Relaxed structures from a DFT study of Cl substituting for Si at the (113) twin boundary in C54 TiSi2

They can include metastable forms and reference structures, such as a clean host or a free molecule. Learned potentials proposed many of the starting structures, and made any amorphous part.

A periodic cell (1 Cl, 95 Si and 48 Ti atoms), relaxed in r2SCAN with the first 20 atoms held:
144
Lattice="9.5151 0 0 3.6002 7.5218 0 0 0 28.5201" pbc="T T T"
Si 4.846 6.03 0.62
Si 9.604 6.03 0.62
Si 2.332 2.714 0.798
Si 7.089 2.714 0.798
Si 7.17 7.119 0.988
Si 11.927 7.119 0.988
Ti 4.736 3.611 1.325
Ti 9.494 3.611 1.325
Ti 1.089 0.76 1.959
Ti 5.847 0.76 1.959
Si 5.851 3.106 26.731
Si 10.609 3.106 26.731
Si 4.641 5.986 26.879
Si 9.398 5.986 26.879
Ti 3.598 1.864 27.319
Ti 8.355 1.864 27.319
Si 1.187 0.91 28.019
Si 5.945 0.91 28.019
Ti 2.397 4.916 28.019
Ti 7.155 4.916 28.019
Si 2.347 4.866 2.13
Si 7.103 4.867 2.132
Si 3.523 1.892 2.76
Si 8.279 1.893 2.76
Si 4.789 5.921 3.013
Si 9.545 5.922 3.013
Si 5.927 3.069 3.508
Si 10.684 3.07 3.504
Ti 7.134 7.05 3.667
Ti 11.893 7.051 3.666
Ti 3.528 4.158 4.3
Ti 8.287 4.157 4.302
Si 1.12 0.716 4.491
Si 5.878 0.714 4.493
Si 5.924 5.312 5.122
Si 10.682 5.316 5.121
Si 3.568 1.809 5.265
Si 8.325 1.808 5.266
Si 3.592 6.423 5.835
Si 8.35 6.422 5.838
Ti 5.929 2.947 6.048
Ti 10.685 2.949 6.04
Ti 2.344 0.046 6.622
Ti 7.101 0.048 6.627
Si 3.529 4.11 6.84
Si 8.287 4.107 6.848
Si 4.7 1.192 7.417
Si 9.457 1.197 7.412
Si 5.974 5.208 7.614
Si 10.727 5.208 7.612
Si 2.392 2.308 8.158
Si 7.15 2.308 8.178
Ti 3.566 6.365 8.375
Ti 8.32 6.362 8.381
Ti 4.745 3.449 8.984
Ti 9.509 3.445 8.992
Si 5.918 7.519 9.162
Si 10.672 7.518 9.17
Si 2.346 4.614 9.791
Si 7.103 4.604 9.797
Si 4.774 1.088 9.93
Si 9.527 1.081 9.928
Si 4.795 5.712 10.499
Si 9.552 5.71 10.5
Ti 2.351 2.267 10.682
Ti 7.117 2.254 10.72
Ti 7.161 6.817 11.291
Ti 11.896 6.816 11.301
Si 4.716 3.441 11.557
Si 9.504 3.451 11.583
Si 1.198 0.46 12.029
Si 5.945 0.466 12.083
Si 2.464 4.406 12.422
Si 7.237 4.414 12.435
Si 3.629 1.517 12.628
Si 8.498 1.516 12.65
Ti 4.719 5.656 13.023
Ti 9.482 5.663 13.03
Ti 5.939 2.609 13.744
Si 7.145 6.621 13.729
Ti 10.728 2.569 13.79
Si 11.818 6.629 13.752
Si 3.827 1.534 14.88
Si 8.031 1.498 14.889
Si 6.034 4.833 15.018
Si 10.751 4.869 15.017
Si 5.942 0.23 15.126
Cl 1.15 0.387 15.397
Ti 3.614 3.934 15.59
Ti 8.401 3.886 15.603
Ti 7.274 6.766 16.219
Ti 12.125 6.785 16.24
Si 6.027 2.66 16.403
Si 10.837 2.866 16.486
Si 9.604 5.614 17.022
Si 4.888 5.53 17.124
Si 3.547 1.611 17.278
Si 8.294 1.624 17.284
Si 2.486 4.513 17.824
Si 7.197 4.453 17.774
Ti 1.217 0.485 17.927
Ti 5.983 0.456 17.915
Ti 4.836 3.354 18.582
Ti 9.588 3.363 18.593
Si 7.253 6.805 18.764
Si 11.993 6.829 18.767
Si 2.441 2.208 19.413
Si 7.19 2.194 19.404
Si 9.555 5.719 19.536
Si 4.792 5.702 19.586
Si 4.774 1.088 20.11
Si 9.531 1.098 20.122
Ti 2.43 4.577 20.342
Ti 7.194 4.566 20.323
Ti 6.025 7.471 20.904
Ti 10.777 7.468 20.907
Si 4.834 3.402 21.127
Si 9.589 3.412 21.129
Si 3.654 6.326 21.71
Si 8.42 6.322 21.694
Si 2.386 2.303 21.902
Si 7.14 2.304 21.897
Si 5.967 5.209 22.448
Si 10.719 5.212 22.458
Ti 4.79 1.15 22.658
Ti 9.547 1.155 22.663
Ti 3.607 4.069 23.266
Ti 8.362 4.068 23.265
Si 6.038 7.516 23.447
Si 10.795 7.517 23.451
Si 6.006 2.902 24.076
Si 10.763 2.905 24.077
Si 3.579 6.434 24.218
Si 8.336 6.436 24.21
Si 3.558 1.799 24.784
Si 8.313 1.799 24.786
Ti 6.005 5.251 24.981
Ti 10.762 5.252 24.984
Ti 1.204 0.698 25.588
Ti 5.962 0.698 25.59
Si 3.617 4.059 25.833
Si 8.374 4.06 25.833
Si 7.156 7.058 26.376
Si 11.913 7.058 26.378

A periodic cell (1 Cl, 95 Si and 48 Ti atoms), relaxed in r2SCAN with the first 20 atoms held:
144
Lattice="9.5151 0 0 3.6002 7.5218 0 0 0 28.5201" pbc="T T T"
Si 4.846 6.03 0.62
Si 9.604 6.03 0.62
Si 2.332 2.714 0.798
Si 7.089 2.714 0.798
Si 7.17 7.119 0.988
Si 11.927 7.119 0.988
Ti 4.736 3.611 1.325
Ti 9.494 3.611 1.325
Ti 1.089 0.76 1.959
Ti 5.847 0.76 1.959
Si 5.851 3.106 26.731
Si 10.609 3.106 26.731
Si 4.641 5.986 26.879
Si 9.398 5.986 26.879
Ti 3.598 1.864 27.319
Ti 8.355 1.864 27.319
Si 1.187 0.91 28.019
Si 5.945 0.91 28.019
Ti 2.397 4.916 28.019
Ti 7.155 4.916 28.019
Si 2.351 4.866 2.132
Si 7.107 4.866 2.13
Si 8.284 1.886 2.747
Si 3.524 1.888 2.757
Si 4.795 5.917 3.012
Si 9.553 5.921 3.011
Si 5.93 3.066 3.502
Si 10.691 3.067 3.501
Ti 7.142 7.045 3.666
Ti 11.903 7.047 3.666
Ti 3.538 4.149 4.302
Ti 8.295 4.152 4.296
Si 1.134 0.711 4.487
Si 5.882 0.71 4.489
Si 5.936 5.306 5.118
Si 10.69 5.31 5.115
Si 8.319 1.805 5.241
Si 3.582 1.799 5.263
Si 3.609 6.407 5.828
Si 8.364 6.413 5.832
Ti 5.941 2.939 6.038
Ti 10.707 2.947 6.035
Ti 2.358 0.037 6.628
Ti 7.111 0.035 6.612
Si 3.55 4.096 6.85
Si 8.309 4.095 6.835
Si 9.485 1.166 7.327
Si 4.71 1.184 7.415
Si 6.001 5.192 7.61
Si 10.758 5.196 7.607
Si 2.413 2.3 8.177
Si 7.17 2.289 8.152
Ti 8.353 6.349 8.376
Ti 3.58 6.35 8.374
Ti 4.78 3.424 8.992
Ti 9.53 3.44 8.976
Si 5.94 7.514 9.157
Si 10.662 7.491 9.163
Si 9.41 1.075 9.719
Si 2.373 4.574 9.81
Si 7.151 4.601 9.79
Si 4.812 1.05 9.938
Si 4.856 5.626 10.438
Si 9.59 5.686 10.49
Ti 2.374 2.205 10.739
Ti 7.134 2.233 10.676
Ti 7.148 6.829 11.346
Ti 11.952 6.812 11.32
Si 9.502 3.414 11.559
Si 4.806 3.473 11.565
Si 6 0.415 12.127
Cl 1.273 0.493 12.218
Si 7.304 4.397 12.435
Si 2.573 4.369 12.518
Si 3.893 1.575 12.65
Si 8.319 1.579 12.669
Ti 9.604 5.589 12.986
Ti 4.806 5.726 12.981
Ti 10.727 2.543 13.753
Ti 6.009 2.604 13.766
Si 7.369 6.5 13.817
Si 11.943 6.582 13.783
Si 3.472 1.452 14.889
Si 8.34 1.481 14.916
Si 5.976 4.846 15.049
Si 10.773 4.811 15.053
Si 5.95 0.418 15.287
Si 1.202 0.445 15.469
Ti 3.609 3.912 15.583
Ti 8.368 3.941 15.552
Ti 12.012 6.771 16.249
Ti 7.231 6.774 16.264
Si 5.996 2.678 16.397
Si 10.756 2.695 16.432
Si 4.824 5.635 17.045
Si 9.584 5.629 17.038
Si 3.567 1.614 17.288
Si 8.316 1.608 17.312
Si 2.425 4.468 17.788
Si 7.178 4.457 17.774
Ti 5.965 0.479 17.944
Ti 1.209 0.485 18.008
Ti 4.823 3.371 18.583
Ti 9.575 3.374 18.595
Si 7.224 6.814 18.784
Si 11.986 6.819 18.782
Si 2.429 2.226 19.406
Si 7.172 2.215 19.406
Si 9.532 5.72 19.547
Si 4.772 5.715 19.553
Si 4.754 1.105 20.12
Si 9.502 1.113 20.141
Ti 2.414 4.58 20.329
Ti 7.172 4.577 20.324
Ti 5.996 7.479 20.911
Ti 10.754 7.477 20.912
Si 4.812 3.416 21.127
Si 9.571 3.421 21.133
Si 3.643 6.329 21.703
Si 8.4 6.329 21.699
Si 2.372 2.314 21.9
Si 7.129 2.314 21.901
Si 5.948 5.214 22.449
Si 10.707 5.216 22.453
Ti 4.778 1.158 22.662
Ti 9.535 1.159 22.67
Ti 3.593 4.074 23.268
Ti 8.35 4.075 23.27
Si 7.184 0 23.453
Si 6.027 7.521 23.451
Si 5.993 2.907 24.076
Si 10.752 2.91 24.076
Si 3.569 6.439 24.215
Si 8.327 6.44 24.212
Si 3.547 1.802 24.786
Si 8.305 1.802 24.79
Ti 6 5.254 24.982
Ti 10.757 5.255 24.983
Ti 1.197 0.701 25.589
Ti 5.954 0.7 25.59
Si 3.614 4.061 25.835
Si 8.371 4.062 25.835
Si 7.152 7.059 26.378
Si 11.91 7.058 26.38

A periodic cell (1 Cl, 95 Si and 48 Ti atoms), relaxed in r2SCAN with the first 20 atoms held:
144
Lattice="9.5151 0 0 3.6002 7.5218 0 0 0 28.5201" pbc="T T T"
Si 4.846 6.03 0.62
Si 9.604 6.03 0.62
Si 2.332 2.714 0.798
Si 7.089 2.714 0.798
Si 7.17 7.119 0.988
Si 11.927 7.119 0.988
Ti 4.736 3.611 1.325
Ti 9.494 3.611 1.325
Ti 1.089 0.76 1.959
Ti 5.847 0.76 1.959
Si 5.851 3.106 26.731
Si 10.609 3.106 26.731
Si 4.641 5.986 26.879
Si 9.398 5.986 26.879
Ti 3.598 1.864 27.319
Ti 8.355 1.864 27.319
Si 1.187 0.91 28.019
Si 5.945 0.91 28.019
Ti 2.397 4.916 28.019
Ti 7.155 4.916 28.019
Si 2.35 4.866 2.126
Si 7.108 4.865 2.13
Si 3.525 1.888 2.756
Si 8.282 1.89 2.758
Si 4.797 5.922 3.011
Si 9.551 5.922 3.009
Si 5.936 3.063 3.505
Si 10.696 3.065 3.496
Ti 7.146 7.046 3.663
Ti 11.904 7.048 3.659
Ti 8.299 4.149 4.292
Ti 3.541 4.151 4.286
Si 1.135 0.711 4.487
Si 5.897 0.707 4.49
Si 5.941 5.3 5.109
Si 10.701 5.306 5.101
Si 3.589 1.804 5.258
Si 8.348 1.799 5.26
Si 3.61 6.416 5.819
Si 8.372 6.411 5.826
Ti 5.954 2.935 6.049
Ti 10.704 2.942 6.03
Ti 2.367 0.032 6.609
Ti 7.126 0.04 6.624
Si 3.558 4.102 6.817
Si 8.298 4.095 6.828
Si 4.726 1.174 7.41
Si 9.487 1.185 7.415
Si 6.002 5.201 7.595
Si 10.748 5.205 7.578
Si 2.433 2.291 8.122
Si 7.187 2.284 8.197
Ti 8.362 6.344 8.367
Ti 3.602 6.353 8.355
Ti 9.542 3.428 8.93
Ti 4.787 3.433 8.951
Si 5.957 7.513 9.148
Si 10.726 7.489 9.176
Si 2.386 4.586 9.703
Si 7.154 4.55 9.757
Si 4.863 1.066 9.925
Si 9.559 1.07 9.954
Si 4.831 5.72 10.459
Si 9.579 5.681 10.486
Ti 2.439 2.238 10.632
Ti 7.205 2.21 10.788
Ti 7.224 6.813 11.281
Ti 11.94 6.8 11.327
Si 9.684 3.372 11.415
Si 4.764 3.424 11.497
Si 1.326 0.52 12.023
Si 5.973 0.428 12.167
Si 2.52 4.334 12.162
Si 7.092 4.498 12.275
Si 3.755 1.501 12.6
Ti 4.71 5.681 12.947
Ti 9.526 5.523 12.99
Si 8.37 2.711 13.235
Ti 5.83 2.746 13.739
Si 7.134 6.664 13.739
Cl 12.246 6.829 13.704
Ti 1.357 2.723 13.768
Si 3.588 1.509 14.889
Si 5.941 4.937 15.031
Si 10.688 4.833 15.149
Si 9.471 7.108 15.079
Si 7.335 1.423 15.32
Si 1.294 0.566 15.394
Ti 8.331 3.846 15.612
Ti 3.586 3.909 15.673
Ti 11.994 6.773 16.216
Ti 7.205 6.793 16.255
Si 5.866 2.844 16.437
Si 10.741 2.709 16.454
Si 4.794 5.659 17.032
Si 9.49 5.574 17.115
Si 3.546 1.617 17.291
Si 8.435 1.571 17.343
Si 2.395 4.486 17.816
Si 7.153 4.461 17.803
Ti 5.96 0.469 17.892
Ti 1.211 0.473 17.983
Ti 4.781 3.385 18.603
Ti 9.553 3.377 18.624
Si 7.208 6.813 18.785
Si 11.955 6.809 18.784
Si 2.413 2.216 19.417
Si 7.16 2.215 19.369
Si 4.763 5.725 19.561
Si 9.521 5.727 19.583
Si 4.758 1.094 20.102
Si 9.488 1.1 20.138
Ti 2.403 4.578 20.341
Ti 7.166 4.576 20.33
Ti 5.989 7.483 20.916
Ti 10.748 7.482 20.914
Si 4.811 3.412 21.135
Si 9.567 3.408 21.149
Si 3.634 6.33 21.709
Si 8.385 6.331 21.714
Si 2.362 2.313 21.906
Si 7.117 2.319 21.892
Si 5.939 5.219 22.453
Si 10.697 5.22 22.459
Ti 4.771 1.16 22.658
Ti 9.527 1.16 22.67
Ti 3.586 4.074 23.271
Ti 8.341 4.076 23.275
Si 2.421 -0.001 23.453
Si 7.178 0.005 23.453
Si 5.992 2.906 24.073
Si 10.747 2.909 24.082
Si 3.566 6.44 24.218
Si 8.324 6.441 24.22
Si 3.545 1.803 24.788
Si 8.299 1.806 24.79
Ti 5.999 5.254 24.983
Ti 10.755 5.255 24.985
Ti 1.192 0.702 25.591
Ti 5.95 0.702 25.591
Si 3.613 4.062 25.835
Si 8.37 4.062 25.837
Si 7.148 7.059 26.382
Si 11.907 7.059 26.38

A periodic cell (96 Si and 48 Ti atoms), relaxed in r2SCAN with the first 20 atoms held:
144
Lattice="9.5151 0 0 3.6002 7.5218 0 0 0 28.5201" pbc="T T T"
Si 4.846 6.03 0.62
Si 9.604 6.03 0.62
Si 2.332 2.714 0.798
Si 7.089 2.714 0.798
Si 7.17 7.119 0.988
Si 11.927 7.119 0.988
Ti 4.736 3.611 1.325
Ti 9.494 3.611 1.325
Ti 1.089 0.76 1.959
Ti 5.847 0.76 1.959
Si 5.851 3.106 26.731
Si 10.609 3.106 26.731
Si 4.641 5.986 26.879
Si 9.398 5.986 26.879
Ti 3.598 1.864 27.319
Ti 8.355 1.864 27.319
Si 1.187 0.91 28.019
Si 5.945 0.91 28.019
Ti 2.397 4.916 28.019
Ti 7.155 4.916 28.019
Si 2.34 4.868 2.133
Si 7.098 4.868 2.133
Si 3.518 1.9 2.766
Si 8.276 1.899 2.766
Si 4.781 5.926 3.016
Si 9.538 5.927 3.015
Si 5.917 3.077 3.516
Si 10.678 3.075 3.513
Ti 7.127 7.058 3.67
Ti 11.884 7.057 3.668
Ti 3.518 4.168 4.309
Ti 8.275 4.169 4.309
Si 1.108 0.724 4.498
Si 5.87 0.724 4.497
Si 5.911 5.327 5.126
Si 10.668 5.329 5.126
Si 3.556 1.82 5.276
Si 8.312 1.818 5.274
Si 3.573 6.438 5.847
Si 8.334 6.441 5.848
Ti 5.914 2.962 6.061
Ti 10.665 2.964 6.054
Ti 2.324 0.066 6.64
Ti 7.079 0.071 6.644
Si 3.509 4.124 6.85
Si 8.254 4.128 6.845
Si 4.674 1.219 7.443
Si 9.437 1.214 7.433
Si 5.941 5.231 7.618
Si 10.709 5.233 7.612
Si 2.375 2.324 8.176
Si 7.127 2.325 8.217
Ti 3.538 6.386 8.394
Ti 8.304 6.384 8.398
Ti 4.72 3.483 9.005
Ti 9.484 3.473 8.957
Si 2.288 0.024 9.184
Si 7.055 0.017 9.194
Si 2.321 4.633 9.789
Si 7.086 4.602 9.768
Si 4.785 1.119 9.957
Si 9.463 1.123 9.972
Si 9.511 5.748 10.544
Si 4.763 5.756 10.527
Ti 2.351 2.271 10.711
Ti 7.116 2.266 10.805
Ti 11.88 6.826 11.297
Ti 7.135 6.887 11.311
Si 9.674 3.449 11.421
Si 4.629 3.482 11.574
Si 1.099 0.531 12.074
Si 5.992 0.463 12.254
Si 6.865 4.605 12.251
Si 2.393 4.469 12.399
Si 3.679 1.547 12.636
Si 8.274 2.949 13.142
Ti 9.361 5.54 13.081
Ti 4.598 5.761 13.111
Si 11.612 6.7 13.743
Ti 10.759 2.631 13.796
Ti 5.844 2.703 13.772
Si 7.022 6.721 13.753
Si 8.584 1.37 14.816
Si 3.534 1.498 14.908
Si 5.938 0.388 15.147
Si 10.829 4.826 15.05
Si 6.03 4.853 15.067
Si 1.266 0.305 15.247
Ti 8.419 3.827 15.633
Ti 3.655 3.882 15.661
Ti 7.342 6.738 16.219
Ti 12.121 6.71 16.222
Si 1.311 2.632 16.417
Si 6.064 2.636 16.396
Si 9.644 5.6 17.015
Si 4.887 5.61 17.051
Si 8.332 1.59 17.202
Si 3.61 1.571 17.299
Si 2.461 4.447 17.799
Si 7.222 4.435 17.782
Ti 1.259 0.448 17.944
Ti 6.022 0.44 17.906
Ti 4.861 3.345 18.573
Ti 9.608 3.336 18.569
Si 7.264 6.78 18.761
Si 12.023 6.791 18.759
Si 2.463 2.185 19.403
Si 7.236 2.175 19.38
Si 4.821 5.694 19.547
Si 9.579 5.692 19.528
Si 4.805 1.073 20.098
Si 9.546 1.081 20.108
Ti 7.213 4.548 20.316
Ti 2.455 4.554 20.328
Ti 6.042 7.456 20.901
Ti 10.798 7.453 20.896
Si 4.849 3.391 21.116
Si 9.607 3.395 21.115
Si 3.68 6.314 21.693
Si 8.44 6.307 21.686
Si 2.401 2.293 21.892
Si 7.157 2.293 21.881
Si 5.982 5.196 22.442
Si 10.738 5.197 22.446
Ti 4.804 1.139 22.652
Ti 9.561 1.143 22.656
Ti 3.621 4.059 23.26
Ti 8.378 4.058 23.26
Si 6.05 7.506 23.444
Si 10.807 7.509 23.444
Si 6.02 2.895 24.066
Si 10.776 2.897 24.07
Si 3.588 6.427 24.207
Si 8.344 6.427 24.206
Si 3.567 1.793 24.779
Si 8.323 1.795 24.78
Ti 6.01 5.245 24.978
Ti 10.767 5.246 24.98
Ti 1.213 0.694 25.586
Ti 5.97 0.694 25.585
Si 3.622 4.056 25.829
Si 8.379 4.057 25.829
Si 7.162 7.055 26.371
Si 11.919 7.056 26.371

A periodic cell (1 Cl, 95 Si and 48 Ti atoms), relaxed in r2SCAN with the first 20 atoms held:
144
Lattice="9.5151 0 0 3.6002 7.5218 0 0 0 28.5201" pbc="T T T"
Si 4.846 6.03 0.62
Si 9.604 6.03 0.62
Si 2.332 2.714 0.798
Si 7.089 2.714 0.798
Si 7.17 7.119 0.988
Si 11.927 7.119 0.988
Ti 4.736 3.611 1.325
Ti 9.494 3.611 1.325
Ti 1.089 0.76 1.959
Ti 5.847 0.76 1.959
Si 5.851 3.106 26.731
Si 10.609 3.106 26.731
Si 4.641 5.986 26.879
Si 9.398 5.986 26.879
Ti 3.598 1.864 27.319
Ti 8.355 1.864 27.319
Si 1.187 0.91 28.019
Si 5.945 0.91 28.019
Ti 2.397 4.916 28.019
Ti 7.155 4.916 28.019
Si 2.347 4.865 2.129
Si 7.102 4.865 2.13
Si 3.523 1.885 2.756
Si 8.281 1.889 2.756
Si 4.791 5.918 3.011
Si 9.541 5.921 3.004
Si 5.93 3.063 3.503
Si 10.687 3.059 3.5
Ti 7.137 7.044 3.666
Ti 11.896 7.046 3.663
Ti 3.533 4.146 4.294
Ti 8.291 4.153 4.296
Si 1.126 0.706 4.491
Si 5.88 0.709 4.488
Si 5.926 5.302 5.117
Si 10.692 5.298 5.085
Si 3.576 1.792 5.258
Si 8.334 1.802 5.254
Si 3.596 6.409 5.826
Si 8.355 6.414 5.831
Ti 5.932 2.936 6.042
Ti 10.692 2.934 6.037
Ti 2.349 0.033 6.627
Ti 7.109 0.045 6.613
Si 3.538 4.091 6.834
Si 8.281 4.095 6.837
Si 4.708 1.179 7.414
Si 9.458 1.185 7.41
Si 10.667 5.215 7.534
Si 5.987 5.189 7.609
Si 2.416 2.248 8.155
Si 7.162 2.283 8.163
Ti 8.334 6.344 8.379
Ti 3.59 6.36 8.356
Ti 4.753 3.425 8.976
Ti 9.518 3.421 8.97
Si 5.933 7.495 9.175
Si 10.699 7.486 9.169
Si 2.337 4.549 9.497
Si 7.104 4.585 9.793
Si 4.806 1.049 9.93
Si 9.548 1.036 9.943
Si 4.823 5.682 10.49
Si 9.561 5.688 10.48
Ti 7.141 2.208 10.697
Ti 2.358 2.289 10.723
Ti 7.157 6.785 11.311
Ti 11.925 6.734 11.35
Si 4.92 3.375 11.505
Si 9.357 3.388 11.532
Si 5.966 0.421 12.121
Si 1.222 0.452 12.129
Cl 2.529 4.327 12.375
Si 7.242 4.403 12.454
Si 3.773 1.466 12.597
Si 8.458 1.467 12.631
Ti 4.671 5.613 13.013
Ti 9.563 5.58 12.989
Ti 10.734 2.671 13.745
Ti 5.948 2.593 13.773
Si 7.155 6.58 13.763
Si 11.808 6.783 13.848
Si 3.544 1.511 14.871
Si 8.275 1.535 14.9
Si 5.965 4.838 15.05
Si 10.779 4.892 15.125
Si 1.226 0.447 15.269
Si 5.946 0.404 15.291
Ti 8.366 3.944 15.599
Ti 3.636 3.889 15.71
Ti 7.275 6.775 16.233
Ti 12.075 6.802 16.286
Si 6.04 2.675 16.421
Si 10.793 2.688 16.41
Si 9.591 5.649 17.049
Si 4.862 5.645 17.058
Si 3.567 1.615 17.283
Si 8.334 1.631 17.3
Si 2.436 4.485 17.825
Si 7.195 4.473 17.791
Ti 1.224 0.491 17.952
Ti 5.991 0.486 17.956
Ti 4.83 3.379 18.585
Ti 9.592 3.381 18.595
Si 7.238 6.822 18.771
Si 11.992 6.827 18.798
Si 2.442 2.215 19.407
Si 7.195 2.222 19.408
Si 4.794 5.721 19.56
Si 9.553 5.725 19.562
Si 4.768 1.106 20.122
Si 9.532 1.109 20.129
Ti 2.429 4.579 20.345
Ti 7.19 4.583 20.333
Ti 6.017 7.48 20.913
Ti 10.771 7.484 20.919
Si 4.829 3.418 21.129
Si 9.583 3.42 21.134
Si 3.657 6.335 21.705
Si 8.414 6.335 21.703
Si 2.382 2.314 21.901
Si 7.139 2.319 21.902
Si 5.962 5.216 22.454
Si 10.717 5.218 22.459
Ti 4.79 1.161 22.665
Ti 9.545 1.161 22.668
Ti 3.603 4.076 23.27
Ti 8.361 4.077 23.272
Si 2.435 0.001 23.453
Si 7.193 0.002 23.456
Si 6.003 2.91 24.079
Si 10.762 2.909 24.079
Si 3.577 6.44 24.217
Si 8.335 6.441 24.216
Si 3.555 1.803 24.788
Si 8.313 1.804 24.789
Ti 6.005 5.256 24.985
Ti 10.762 5.256 24.986
Ti 1.203 0.701 25.591
Ti 5.961 0.701 25.591
Si 3.616 4.061 25.835
Si 8.374 4.061 25.836
Si 7.156 7.06 26.38
Si 11.914 7.06 26.38

A periodic cell (1 Cl, 95 Si and 48 Ti atoms), relaxed in r2SCAN with the first 20 atoms held:
144
Lattice="9.5151 0 0 3.6002 7.5218 0 0 0 28.5201" pbc="T T T"
Si 4.846 6.03 0.62
Si 9.604 6.03 0.62
Si 2.332 2.714 0.798
Si 7.089 2.714 0.798
Si 7.17 7.119 0.988
Si 11.927 7.119 0.988
Ti 4.736 3.611 1.325
Ti 9.494 3.611 1.325
Ti 1.089 0.76 1.959
Ti 5.847 0.76 1.959
Si 5.851 3.106 26.731
Si 10.609 3.106 26.731
Si 4.641 5.986 26.879
Si 9.398 5.986 26.879
Ti 3.598 1.864 27.319
Ti 8.355 1.864 27.319
Si 1.187 0.91 28.019
Si 5.945 0.91 28.019
Ti 2.397 4.916 28.019
Ti 7.155 4.916 28.019
Si 2.357 4.869 2.131
Si 7.114 4.869 2.131
Si 3.529 1.896 2.761
Si 8.286 1.896 2.761
Si 4.805 5.927 3.014
Si 9.562 5.927 3.014
Si 5.938 3.076 3.505
Si 10.695 3.076 3.505
Ti 7.155 7.055 3.667
Ti 11.913 7.056 3.668
Ti 3.546 4.165 4.301
Ti 8.303 4.165 4.301
Si 1.148 0.723 4.492
Si 5.905 0.723 4.492
Si 5.948 5.324 5.123
Si 10.707 5.324 5.121
Si 3.598 1.819 5.265
Si 8.358 1.82 5.266
Si 3.621 6.435 5.837
Si 8.378 6.434 5.835
Ti 5.965 2.961 6.045
Ti 10.723 2.96 6.043
Ti 2.378 0.059 6.626
Ti 7.136 0.061 6.623
Si 3.573 4.122 6.843
Si 8.331 4.122 6.843
Si 4.74 1.207 7.414
Si 9.497 1.21 7.418
Si 6.02 5.227 7.615
Si 10.774 5.227 7.61
Si 2.439 2.325 8.163
Si 7.198 2.33 8.168
Ti 3.618 6.381 8.38
Ti 8.375 6.38 8.379
Ti 4.801 3.462 8.982
Ti 9.558 3.468 8.987
Si 2.376 0.02 9.173
Si 7.132 0.027 9.16
Si 2.406 4.624 9.786
Si 7.16 4.633 9.796
Si 4.833 1.096 9.929
Si 9.604 1.103 9.932
Si 4.861 5.733 10.498
Si 9.621 5.741 10.492
Ti 2.419 2.274 10.689
Ti 7.179 2.289 10.703
Ti 7.206 6.838 11.328
Ti 11.96 6.856 11.291
Si 4.802 3.453 11.549
Si 9.571 3.487 11.55
Si 1.26 0.482 12.121
Si 5.997 0.504 12.096
Si 2.62 4.437 12.347
Si 7.341 4.423 12.464
Si 3.745 1.541 12.62
Si 8.528 1.58 12.626
Ti 4.855 5.641 13.035
Ti 9.643 5.701 13.023
Ti 5.986 2.622 13.749
Si 12.181 6.781 13.703
Ti 10.769 2.655 13.774
Si 7.301 6.574 13.772
Si 3.525 1.485 14.879
Si 8.254 1.524 14.89
Cl 10.525 4.768 14.939
Si 6.004 4.783 15.084
Si 1.181 0.312 15.215
Si 5.956 0.394 15.184
Ti 3.516 3.911 15.566
Ti 8.377 3.912 15.642
Ti 7.212 6.749 16.233
Ti 11.929 6.73 16.164
Si 5.959 2.617 16.384
Si 1.237 2.481 16.462
Si 4.757 5.595 17.005
Si 3.522 1.573 17.284
Si 8.276 1.552 17.286
Si 9.38 5.602 17.276
Si 2.369 4.429 17.788
Si 7.079 4.413 17.783
Ti 1.175 0.413 17.943
Ti 5.924 0.46 17.935
Ti 4.775 3.335 18.566
Ti 9.529 3.344 18.569
Si 11.934 6.777 18.749
Si 7.183 6.779 18.763
Si 2.385 2.178 19.394
Si 7.146 2.185 19.398
Si 4.73 5.694 19.528
Si 9.515 5.663 19.657
Si 4.725 1.067 20.115
Si 9.473 1.069 20.106
Ti 2.385 4.549 20.315
Ti 7.134 4.55 20.329
Ti 5.966 7.448 20.902
Ti 10.732 7.465 20.91
Si 4.786 3.388 21.115
Si 9.55 3.38 21.124
Si 3.619 6.306 21.69
Si 8.348 6.314 21.718
Si 2.343 2.291 21.89
Si 7.1 2.299 21.897
Si 5.914 5.195 22.446
Si 10.684 5.197 22.447
Ti 4.755 1.141 22.657
Ti 9.514 1.139 22.655
Ti 3.571 4.057 23.26
Ti 8.33 4.061 23.264
Si 6.01 7.505 23.446
Si 10.769 7.507 23.448
Si 5.978 2.895 24.07
Si 10.736 2.892 24.071
Si 3.555 6.428 24.208
Si 8.314 6.428 24.222
Si 3.531 1.795 24.784
Si 8.291 1.794 24.784
Ti 5.99 5.244 24.979
Ti 10.748 5.244 24.977
Ti 1.183 0.694 25.587
Ti 5.943 0.696 25.589
Si 3.611 4.058 25.831
Si 8.369 4.057 25.832
Si 7.144 7.054 26.375
Si 11.904 7.053 26.373
